Relaxed structures from a DFT study of the aqueous equilibrium [Ru(H2O)6]³⁺ + C8H4O4²⁻ ⇌ [Ru(C8H5O4)(OH)(H2O)4]⁺ + H2O; ligand, in any protonation state: phthalate

They can include metastable forms and fragments. Learned potentials proposed many of the starting structures.

A dissolved species (8 C, 14 H, 9 O and 1 Ru atoms, charge +1, doublet), relaxed in B3LYP-D4 in a continuum of water:
32
pbc="F F F"
Ru 1.902 1.435 -0.465
O 0.222 0.576 0.271
C -0.937 0.549 -0.289
O -1.292 1.246 -1.255
C -1.917 -0.39 0.361
C -2.977 0.157 1.09
C -3.881 -0.678 1.753
C -3.734 -2.067 1.689
C -2.684 -2.621 0.956
C -1.772 -1.792 0.283
C -0.702 -2.38 -0.56
O -0.427 -3.652 -0.288
O -0.122 -1.765 -1.45
H -3.085 1.242 1.149
H -4.703 -0.239 2.323
H -4.441 -2.72 2.203
H -2.58 -3.704 0.885
O 2.902 0.685 1.236
O 2.256 -0.424 -1.455
O 0.947 2.129 -2.198
O 3.749 2.078 -1.225
O 1.543 3.135 0.363
H 2.921 -0.981 -1.018
H 2.154 3.295 1.102
H 3.498 1.328 1.66
H 4.454 2.213 -0.568
H 1.015 3.095 -2.288
H 1.441 -0.977 -1.524
H 3.722 2.888 -1.764
H 2.296 0.392 1.939
H -0.019 1.929 -2.006
H 0.252 -3.981 -0.908

A dissolved species (8 C, 14 H, 9 O and 1 Ru atoms, charge +1, doublet), relaxed in B3LYP-D4 in a continuum of water:
32
pbc="F F F"
Ru 1.927 1.435 -0.437
O 0.238 0.602 0.294
C -0.926 0.621 -0.26
O -1.267 1.353 -1.204
C -1.927 -0.308 0.372
C -2.993 0.25 1.083
C -3.915 -0.575 1.733
C -3.78 -1.965 1.674
C -2.724 -2.53 0.959
C -1.794 -1.712 0.299
C -0.72 -2.313 -0.531
O -0.439 -3.576 -0.23
O -0.144 -1.714 -1.434
H -3.091 1.336 1.139
H -4.742 -0.127 2.289
H -4.502 -2.611 2.178
H -2.63 -3.615 0.89
O 2.89 0.713 1.299
O 2.273 -0.441 -1.406
O 0.997 2.178 -2.17
O 3.786 2.028 -1.201
O 1.579 3.154 0.355
H 1.445 -0.972 -1.489
H 2.078 3.265 1.182
H 3.461 1.367 1.739
H 4.476 2.233 -0.546
H 0.031 1.975 -1.993
H 2.905 -1.01 -0.937
H 3.763 2.78 -1.819
H 2.265 0.416 1.984
H 1.238 1.678 -2.968
H 0.241 -3.917 -0.843

A dissolved species with 12 outer waters (8 C, 38 H, 21 O and 1 Ru atoms, charge +1, doublet), relaxed in B3LYP-D4 in a continuum of water:
68
pbc="F F F"
Ru 0.475 1.54 0.181
O -1.35 0.78 0.701
C -2.424 0.704 -0.018
O -2.664 1.392 -1.019
C -3.428 -0.287 0.503
C -4.63 0.183 1.038
C -5.545 -0.713 1.603
C -5.261 -2.081 1.634
C -4.064 -2.558 1.096
C -3.144 -1.67 0.521
C -1.906 -2.175 -0.135
O -1.451 -3.319 0.312
O -1.359 -1.546 -1.046
H -4.841 1.254 1.03
H -6.481 -0.337 2.022
H -5.976 -2.78 2.073
H -3.848 -3.627 1.099
O 1.126 1.278 2.169
O 0.997 -0.385 -0.437
O -0.187 1.846 -1.787
O 2.42 2.102 -0.271
O -0.019 3.363 0.703
H 1.512 -0.968 0.195
H 0.365 3.551 1.576
H 2.061 0.956 2.194
H 3.062 1.581 0.27
H 0.151 2.685 -2.236
H 0.221 -0.903 -0.755
H 2.68 2.009 -1.233
H 0.561 0.639 2.67
H -1.176 1.872 -1.726
H -0.627 -3.627 -0.231
O 0.528 -4.156 -1.077
H 1.408 -4.23 -0.648
H 0.673 -3.578 -1.868
O 0.685 -2.682 3.093
H 1.067 -2.764 3.979
H 0.087 -1.899 3.142
O -2.65 4.05 0.915
H -1.698 3.794 0.824
H -2.628 4.938 1.3
O -0.806 -0.389 3.072
H -1.399 -0.12 3.789
H -1.223 -0.078 2.233
O 3.12 -4.287 -0.003
H 3.8 -4.322 -0.696
H 3.348 -5.004 0.611
O 1.018 0.098 -3.557
H 0.457 0.609 -2.926
H 0.662 0.304 -4.435
O 0.934 3.879 -2.99
H 1.798 3.423 -3.048
H 1.021 4.527 -2.246
O 2.436 -1.887 1.187
H 2.76 -2.708 0.755
H 1.844 -2.19 1.925
O 2.975 1.92 -2.858
H 2.419 1.186 -3.216
H 3.883 1.751 -3.151
O 3.631 0.493 1.56
H 3.39 -0.462 1.445
H 4.453 0.523 2.07
O 0.922 -2.665 -3.332
H 1.71 -2.956 -3.815
H 0.956 -1.679 -3.358
O 0.875 5.439 -0.768
H 1.736 5.684 -0.397
H 0.555 4.684 -0.205
